Relaxed structures: R-3m MgCN2(01-12) on R-3m RbHoSe2(10-11)

4 cells of MgCN2(01-12) on 2 of RbHoSe2(10-11), with [4-3-11] along [01-1-1]; the film is strained by +1.6% and +0.0% in the plane and −0.3% along its normal. The learned potential PET-MAD placed the film on the substrate, for up to three pairs of terminations. DFT then relaxed up to 6 Å on each side of the interface, with the rest of the substrate held and the rest of the film rigid, and the same atoms of each slab alone.

The strained slab of R-3m MgCN2(01-12) alone (28 C, 28 Mg and 56 N atoms), relaxed in r2SCAN+rVV10:
112
Lattice="-2.0881 7.9901 0 -8.3524 0 0 0 0 30.24" pbc="T T F"
N -4.555 1.891 6.974
N -7.165 3.888 6.974
N -9.775 5.886 6.974
N -4.033 7.883 6.974
C -5.29 0.979 7.294
C -7.9 2.976 7.294
C -2.158 4.974 7.294
C -4.768 6.971 7.294
Mg -2.461 1.923 7.423
Mg -5.071 3.921 7.423
Mg -7.681 5.918 7.423
Mg -10.291 7.916 7.423
N -6.036 0.053 7.643
N -8.646 2.051 7.643
N -2.904 4.048 7.643
N -5.514 6.046 7.643
N -2.586 1.76 9.54
N -5.197 3.758 9.54
N -7.807 5.755 9.54
N -2.064 7.753 9.54
C -3.309 0.86 9.94
Mg -8.789 1.862 9.896
C -5.919 2.857 9.94
Mg -3.047 3.859 9.896
C -8.529 4.855 9.94
Mg -5.657 5.857 9.896
C -2.787 6.852 9.94
Mg -8.267 7.854 9.896
N -6.643 1.956 10.338
N -9.253 3.953 10.338
N -3.51 5.951 10.338
N -6.121 7.948 10.338
N -0.673 1.599 12.062
N -3.283 3.597 12.062
N -5.893 5.594 12.062
N -8.503 7.592 12.062
C -1.337 0.675 12.517
Mg -6.822 1.673 12.517
C -3.947 2.673 12.517
Mg -1.08 3.671 12.517
C -6.557 4.67 12.517
Mg -3.69 5.668 12.517
C -9.168 6.668 12.517
Mg -6.3 7.666 12.517
N -4.613 1.75 12.972
N -7.223 3.748 12.972
N -9.834 5.745 12.972
N -4.091 7.743 12.972
N -7.078 1.419 14.664
N -1.336 3.417 14.664
N -3.946 5.414 14.664
N -6.556 7.412 14.664
C -7.742 0.495 15.119
Mg -4.875 1.494 15.119
C -2 2.493 15.119
Mg -7.485 3.491 15.119
C -4.61 4.49 15.119
Mg -1.742 5.489 15.119
C -7.22 6.488 15.119
Mg -4.353 7.486 15.119
N -2.666 1.57 15.574
N -5.276 3.568 15.574
N -7.886 5.565 15.574
N -2.144 7.563 15.574
N -5.131 1.24 17.266
N -7.741 3.237 17.266
N -1.999 5.235 17.266
N -4.609 7.232 17.266
C -5.795 0.316 17.721
Mg -2.927 1.314 17.721
C -8.405 2.313 17.721
Mg -5.538 3.311 17.721
C -2.663 4.311 17.721
Mg -8.148 5.309 17.721
C -5.273 6.308 17.721
Mg -2.405 7.306 17.721
N -0.719 1.391 18.176
N -3.329 3.388 18.176
N -5.939 5.386 18.176
N -8.549 7.383 18.176
N -3.114 1.026 19.892
N -5.724 3.024 19.892
N -8.334 5.021 19.892
N -2.592 7.019 19.892
C -3.831 0.125 20.295
Mg -0.96 1.12 20.347
C -6.442 2.122 20.295
Mg -3.57 3.118 20.347
C -9.052 4.12 20.295
Mg -6.18 5.115 20.347
C -3.309 6.117 20.295
Mg -8.79 7.113 20.347
N -7.158 1.223 20.699
N -1.416 3.221 20.699
N -4.026 5.218 20.699
N -6.636 7.216 20.699
N -1.105 0.931 22.585
N -3.715 2.928 22.585
N -6.325 4.926 22.585
N -8.936 6.923 22.585
Mg -7.289 1.055 22.829
Mg -1.546 3.053 22.829
Mg -4.157 5.05 22.829
Mg -6.767 7.048 22.829
C -1.849 0.006 22.939
C -4.459 2.004 22.939
C -7.069 4.001 22.939
C -9.679 5.999 22.939
N -5.191 1.093 23.252
N -7.801 3.09 23.252
N -2.059 5.088 23.252
N -4.669 7.085 23.252
